Relaxed crystal structures

ZnGaAlO4 (P4322), relaxed in r2SCAN:
{"group": "P4_322", "cell": {"a": 5.804, "c": 8.195}, "sites": [["Al", "4a", 0, 0.2443, 0], ["Zn", "4c", 0.2501, 0.2501, 0.625], ["Ga", "4b", 0.5, 0.2446, 0], ["O", "8d", 0.0213, 0.2419, 0.2331], ["O", "8d", 0.242, 0.4694, 0.0084]]}
